Relaxed structures: Fm-3m CaS(100) on Fddd RuAl2(001)

6 cells of CaS(100) on 5 of RuAl2(001), with [01-1] along [010]; the film is strained by −0.9% and −2.6% in the plane and +0.8% along its normal. The learned potential PET-MAD placed the film on the substrate, for up to three pairs of terminations. DFT then relaxed up to 6 Å on each side of the interface, with the rest of the substrate held and the rest of the film rigid, and the same atoms of each slab alone.

The interface (110 Al, 42 Ca, 55 Ru and 42 S atoms), relaxed in r2SCAN+rVV10:
249
Lattice="6.8574 4.0471 0 -9.3999 8.0941 0 0 0 56" pbc="T T F"
Al -1.258 3.387 7.036
Al 3.365 3.387 7.036
Al -3.526 4.701 7.039
Al 1.097 4.701 7.039
Al 5.72 4.701 7.039
Al -8.269 7.434 7.036
Al -3.647 7.434 7.036
Al 0.976 7.434 7.036
Al -5.914 8.748 7.039
Al -1.291 8.748 7.039
Ru 1.117 2.02 7.238
Ru -5.894 6.067 7.238
Ru -1.272 6.067 7.238
Ru 3.351 6.067 7.238
Ru -3.66 10.114 7.238
Al -0.036 2.719 9.304
Al 4.587 2.719 9.304
Al -4.752 5.369 9.306
Al -0.129 5.369 9.306
Al 4.494 5.369 9.306
Al -7.048 6.766 9.304
Al -2.425 6.766 9.304
Al 2.198 6.767 9.304
Al -7.14 9.416 9.306
Al -2.517 9.416 9.306
Ru -2.391 4.043 9.383
Ru 2.232 4.043 9.383
Ru -4.779 8.09 9.383
Ru -0.156 8.09 9.383
Ru -2.545 12.137 9.383
Al -0.057 1.334 11.511
Al -2.333 2.709 11.511
Al 2.29 2.709 11.511
Ru -0.078 4.045 11.54
Ru 4.545 4.045 11.54
Al -2.446 5.381 11.511
Al 2.177 5.381 11.511
Al -4.721 6.756 11.511
Al -0.098 6.756 11.511
Ru -7.09 8.092 11.54
Ru -2.467 8.092 11.54
Ru 2.156 8.092 11.54
Al -4.834 9.428 11.511
Al -0.211 9.428 11.511
Al -2.487 10.803 11.511
Al 1.172 0.692 13.701
Ru -1.194 2.023 13.701
Ru 3.429 2.024 13.701
Al -3.56 3.356 13.701
Al 1.063 3.356 13.701
Al 5.686 3.356 13.701
Al -1.217 4.739 13.701
Al 3.406 4.739 13.701
Ru -3.583 6.071 13.701
Ru 1.04 6.071 13.701
Al -5.949 7.403 13.701
Al -1.326 7.403 13.701
Al -3.605 8.786 13.701
Al 1.018 8.786 13.701
Ru -1.348 10.118 13.701
Ru 1.117 2.024 15.894
Al -1.249 3.356 15.894
Al 3.374 3.356 15.894
Al -3.528 4.739 15.894
Al 1.095 4.739 15.894
Al 5.717 4.739 15.894
Ru -5.894 6.071 15.894
Ru -1.271 6.071 15.894
Ru 3.352 6.071 15.894
Al -8.26 7.403 15.894
Al -3.637 7.403 15.894
Al 0.986 7.403 15.894
Al -5.917 8.786 15.894
Al -1.294 8.786 15.894
Ru -3.66 10.118 15.894
Ru 0 0 18.087
Al 2.257 1.332 18.087
Al -0.023 2.715 18.087
Al 4.6 2.715 18.087
Ru -2.389 4.047 18.087
Ru 2.234 4.047 18.087
Al -4.754 5.379 18.087
Al -0.132 5.379 18.087
Al 4.492 5.379 18.087
Al -7.034 6.762 18.087
Al -2.411 6.762 18.087
Al 2.212 6.762 18.087
Ru -4.777 8.094 18.087
Ru -0.154 8.094 18.087
Al -2.52 9.426 18.087
Al -0.054 1.332 20.28
Al -2.334 2.715 20.28
Al 2.289 2.715 20.28
Ru -4.7 4.047 20.28
Ru -0.077 4.047 20.28
Ru 4.546 4.047 20.28
Al -2.443 5.379 20.28
Al 2.18 5.379 20.28
Al -4.723 6.762 20.28
Al -0.1 6.762 20.28
Ru -7.088 8.094 20.28
Ru -2.466 8.094 20.28
Al -4.831 9.426 20.28
Al -0.209 9.426 20.28
Al -2.488 10.809 20.28
Al 1.172 0.692 22.474
Ru -1.194 2.023 22.474
Ru 3.429 2.024 22.474
Al -3.56 3.356 22.474
Al 1.063 3.356 22.474
Al 5.686 3.356 22.474
Al -1.217 4.739 22.474
Al 3.406 4.739 22.474
Ru -3.583 6.071 22.474
Ru 1.04 6.071 22.474
Al -5.949 7.403 22.474
Al -1.326 7.403 22.474
Al -3.605 8.786 22.474
Al 1.018 8.786 22.474
Ru -1.348 10.118 22.474
Al -3.523 4.736 24.64
Al 1.121 4.732 24.642
Ru 3.352 6.077 24.649
Ru 1.119 2.025 24.664
Al 3.4 3.346 24.669
Al -1.231 3.36 24.689
Al 5.728 4.746 24.654
Ru -5.903 6.084 24.665
Ru -1.281 6.081 24.665
Al -8.258 7.406 24.677
Al -3.608 7.397 24.707
Al 0.98 7.396 24.674
Al -5.909 8.78 24.66
Al -1.286 8.788 24.652
Ru -3.66 10.112 24.666
Ru -0.011 0.015 26.842
Ru 2.269 4.034 26.821
Ru -2.428 4.068 26.824
Al -4.779 5.329 26.806
Al -0.125 5.356 26.795
Al 4.476 5.35 26.831
Al -2.531 9.372 26.831
Al -0.024 2.648 26.921
Al -7.054 6.747 26.895
Al 2.219 6.762 26.867
Ru -4.789 8.096 26.871
Ru -0.175 8.102 26.861
Al -7.132 9.411 26.86
Al -4.791 10.803 26.901
Al -2.423 6.676 27.004
Al -2.247 2.774 28.923
Ru -0.025 4.112 28.902
Al -4.643 6.716 28.936
Al -2.517 10.859 28.93
Al 2.218 2.763 29.032
Al 2.218 5.375 29.023
Al -0.124 6.747 29.009
Ru -4.674 4.04 29.112
Ru 4.577 4.072 29.112
Ru -7.065 8.058 29.08
Ru -2.444 8.172 29.084
Al -4.844 9.412 29.146
Al -0.183 9.42 29.116
Al -0.017 1.386 29.427
Al -2.311 5.305 29.513
S -3.773 8.658 31.543
S 3.584 3.984 31.628
S -7.259 6.762 31.633
S 1.588 7.367 31.65
Ca -2.556 2.639 31.84
Ca 0.714 4.573 31.772
Ca -4.588 5.979 31.887
Ca -1.119 8.002 31.878
Ca -6.579 9.401 31.873
Ca -3.144 11.388 31.883
S 0.121 1.862 32.053
S -1.947 5.361 32.067
Ca 0.118 1.943 34.745
S -2.604 2.61 34.711
Ca 3.549 3.983 34.653
S 0.854 4.651 34.683
S -4.607 6.001 34.709
Ca -7.29 6.693 34.679
Ca 1.569 7.336 34.653
S -1.135 8.048 34.692
Ca -3.841 8.676 34.693
S -6.528 9.37 34.69
S -3.151 11.355 34.705
Ca -1.872 5.314 34.755
S 0.124 1.948 37.548
Ca -2.586 2.622 37.548
S 3.553 3.971 37.548
Ca 0.843 4.646 37.548
S -1.867 5.321 37.548
Ca -4.576 5.995 37.548
S -7.286 6.669 37.548
S 1.562 7.344 37.548
Ca -1.147 8.019 37.548
S -3.857 8.693 37.548
Ca -6.566 9.367 37.548
Ca -3.138 11.391 37.548
Ca 0.124 1.948 40.414
S -2.586 2.622 40.414
Ca 3.553 3.971 40.414
S 0.843 4.646 40.414
Ca -1.867 5.321 40.414
S -4.576 5.995 40.414
Ca -7.286 6.669 40.414
Ca 1.562 7.344 40.414
S -1.147 8.019 40.414
Ca -3.857 8.693 40.414
S -6.566 9.367 40.414
S -3.138 11.391 40.414
S 0.124 1.948 43.28
Ca -2.586 2.622 43.28
S 3.553 3.971 43.28
Ca 0.843 4.646 43.28
S -1.867 5.321 43.28
Ca -4.576 5.995 43.28
S -7.286 6.669 43.28
S 1.562 7.344 43.28
Ca -1.147 8.019 43.28
S -3.857 8.693 43.28
Ca -6.566 9.367 43.28
Ca -3.138 11.391 43.28
S -2.581 2.623 46.12
S 0.847 4.646 46.12
S -4.572 5.995 46.12
S -1.143 8.019 46.12
S -6.562 9.368 46.12
S -3.133 11.392 46.12
Ca 0.131 1.949 46.151
Ca 3.559 3.973 46.151
Ca -1.86 5.322 46.151
Ca -7.279 6.67 46.151
Ca 1.569 7.345 46.151
Ca -3.85 8.694 46.151
Ca -2.58 2.62 48.932
Ca 0.849 4.644 48.932
Ca -4.57 5.993 48.932
Ca -1.141 8.017 48.932
Ca -6.561 9.366 48.932
Ca -3.132 11.389 48.932
S 0.13 1.947 49.017
S 3.558 3.97 49.017
S -1.861 5.319 49.017
S -7.28 6.668 49.017
S 1.568 7.343 49.017
S -3.851 8.692 49.017

The strained slab of Fm-3m CaS(100) alone (42 Ca and 42 S atoms), relaxed in r2SCAN+rVV10:
84
Lattice="6.8574 4.0471 0 -9.3999 8.0941 0 0 0 30.24" pbc="T T F"
S 0.107 1.926 6.517
S 3.536 3.95 6.517
S -1.883 5.299 6.517
S -7.302 6.648 6.517
S 1.546 7.322 6.517
S -3.874 8.671 6.517
Ca -2.602 2.6 6.612
Ca 0.826 4.624 6.612
Ca -4.593 5.973 6.612
Ca -1.164 7.997 6.612
Ca -6.583 9.346 6.612
Ca -3.154 11.369 6.612
Ca 0.106 1.927 9.385
S -2.604 2.602 9.408
Ca 3.535 3.95 9.386
S 0.825 4.625 9.408
Ca -1.884 5.299 9.386
S -4.594 5.974 9.408
Ca -7.304 6.648 9.386
Ca 1.544 7.323 9.386
S -1.165 7.998 9.408
Ca -3.875 8.672 9.386
S -6.584 9.347 9.408
S -3.156 11.37 9.408
S 0.104 1.928 12.252
Ca -2.605 2.603 12.252
S 3.533 3.952 12.252
Ca 0.824 4.627 12.252
S -1.886 5.301 12.252
Ca -4.596 5.976 12.252
S -7.305 6.65 12.252
S 1.543 7.325 12.252
Ca -1.167 7.999 12.252
S -3.876 8.674 12.252
Ca -6.586 9.348 12.252
Ca -3.157 11.372 12.252
Ca 0.104 1.928 15.118
S -2.605 2.603 15.118
Ca 3.533 3.952 15.118
S 0.824 4.627 15.118
Ca -1.886 5.301 15.118
S -4.596 5.976 15.118
Ca -7.305 6.65 15.118
Ca 1.543 7.325 15.118
S -1.167 7.999 15.118
Ca -3.876 8.674 15.118
S -6.586 9.348 15.118
S -3.157 11.372 15.118
S 0.104 1.928 17.983
Ca -2.605 2.603 17.983
S 3.533 3.952 17.983
Ca 0.824 4.627 17.983
S -1.886 5.301 17.983
Ca -4.596 5.976 17.983
S -7.305 6.65 17.983
S 1.543 7.325 17.983
Ca -1.167 7.999 17.983
S -3.876 8.674 17.983
Ca -6.586 9.348 17.983
Ca -3.157 11.372 17.983
S -2.601 2.603 20.824
S 0.828 4.627 20.824
S -4.591 5.976 20.824
S -1.162 8 20.824
S -6.582 9.348 20.824
S -3.153 11.372 20.824
Ca 0.111 1.929 20.855
Ca 3.54 3.953 20.855
Ca -1.879 5.302 20.855
Ca -7.298 6.651 20.855
Ca 1.55 7.326 20.855
Ca -3.869 8.675 20.855
Ca -2.599 2.601 23.636
Ca 0.83 4.624 23.636
Ca -4.589 5.973 23.636
Ca -1.161 7.997 23.636
Ca -6.58 9.346 23.636
Ca -3.151 11.37 23.636
S 0.11 1.927 23.721
S 3.539 3.951 23.721
S -1.88 5.3 23.721
S -7.299 6.649 23.721
S 1.549 7.323 23.721
S -3.871 8.672 23.721
